Relaxed surfaces of CsDyS2 (R-3m)

Miller indices refer to the conventional cell with roughly a = 4.0 Å, c = 23.9 Å. A slab's termination, or an adsorbate's site, needn't be the most stable one. Unless it was free, the lattice is the bulk crystal's, which may come from another functional.

A (10-14) slab (5 Cs, 5 Dy and 10 S atoms), relaxed in r2SCAN+rVV10:
20
Lattice="4.0511 0 0 0 9.2577 0 0 0 29.0237" pbc="T T F"
Cs 2.026 3.872 8.084
S 0 6.755 8.218
S 0 1.108 8.704
Dy 2.026 8.466 8.694
S 2.026 8.519 11.309
Dy 0 1.158 11.463
Cs 0 5.698 11.472
S 2.026 2.976 11.723
S 0 1.016 14.219
Dy 2.026 2.856 14.512
Cs 2.026 7.485 14.512
S 0 4.696 14.805
S 2.026 2.736 17.3
Cs 0 0.015 17.552
Dy 0 4.555 17.56
S 2.026 6.451 17.714
S 0 4.604 20.32
Dy 2.026 6.504 20.329
S 0 8.215 20.806
Cs 2.026 1.841 20.94

A (10-17) slab (12 Cs, 12 Dy and 24 S atoms), relaxed in r2SCAN+rVV10:
48
Lattice="8.1021 0 0 -2.0255 11.4383 0 0 0 31.0821" pbc="T T F"
Cs 6.078 10.988 8.045
S -0.014 8.737 9.208
S 4.066 8.737 9.207
S 0.009 5.139 9.661
S 4.042 5.157 9.675
Dy 6.079 6.924 9.718
Dy 2.024 6.957 9.668
Cs 2.065 2.488 10.467
Cs 6.035 2.483 10.458
S 2.025 11.386 11.624
S 6.077 11.39 11.552
Dy 0.012 9.561 11.829
Dy 4.039 9.562 11.826
S 2.025 7.682 12.18
S 6.077 7.686 12.216
Cs 0.005 5 13.118
Cs 4.046 5.009 13.129
S 2.027 2.428 14.081
S 6.075 2.428 14.062
Dy -0.001 0.581 14.292
Dy 4.052 0.57 14.302
S -0.009 10.159 14.518
S 4.061 10.158 14.516
Cs 2.023 7.532 15.531
Cs 6.079 7.533 15.551
S 0.009 4.906 16.564
S 4.041 4.907 16.566
Dy 2.026 3.045 16.79
Dy 6.075 3.056 16.78
S -0.001 1.199 17.001
S 4.052 1.199 17.02
Cs -0.005 10.065 17.964
Cs 4.056 10.056 17.953
S 2.025 7.379 18.866
S 6.077 7.383 18.902
Dy -0.012 5.504 19.253
Dy 4.063 5.503 19.256
S 2.025 3.675 19.53
S 6.077 3.679 19.458
Cs -0.04 1.138 20.615
Cs 4.092 1.144 20.624
Dy 2.023 8.141 21.364
Dy 6.078 8.108 21.414
S -0.009 9.926 21.421
S 4.06 9.908 21.407
S 0.014 6.328 21.874
S 4.036 6.328 21.875
Cs 2.024 4.077 23.037

A (10-14) slab (7 Cs, 7 Dy and 14 S atoms), relaxed in r2SCAN+rVV10 with the first 10 atoms held:
28
Lattice="4.0511 0 0 0 9.2577 0 0 0 35.0788" pbc="T T F"
Dy 2.026 2.856 14.512
Cs 2.026 7.485 14.512
S 0 4.715 14.779
S 2.026 2.77 17.273
Cs 0 0 17.539
Dy 0 4.629 17.539
S 2.026 6.488 17.806
S 0 4.543 20.3
Cs 2.026 1.773 20.567
Dy 2.026 6.402 20.567
Cs 2.026 3.861 8.081
S 0 6.748 8.21
S 0 1.099 8.704
Dy 2.026 8.457 8.694
S 2.026 8.512 11.309
Dy 0 1.153 11.461
Cs 0 5.69 11.463
S 2.026 2.968 11.717
S 0 1.016 14.224
S 0 8.242 20.854
S 2.026 6.29 23.362
Cs 0 3.568 23.616
Dy 0 8.104 23.617
S 2.026 0.745 23.77
Dy 2.026 0.8 26.385
S 0 8.158 26.375
S 0 2.509 26.869
Cs 2.026 5.397 26.998
